Relaxed crystal structures

TiSiO4 (F-43m), relaxed in r2SCAN:
{"group": "F-43m", "cell": {"a": 7.892}, "sites": [["Ti", "4a", 0, 0, 0], ["Si", "4c", 0.25, 0.25, 0.25], ["O", "16e", 0.1318, 0.1318, 0.1318]]}

LiSiBO4 (I-4), relaxed in r2SCAN0:
{"group": "I-4", "cell": {"a": 4.363, "c": 6.796}, "sites": [["Li", "2a", 0, 0, 0], ["Si", "2b", 0, 0, 0.5], ["B", "2c", 0, 0.5, 0.25], ["O", "8g", 0.155, 0.2721, 0.372]]}
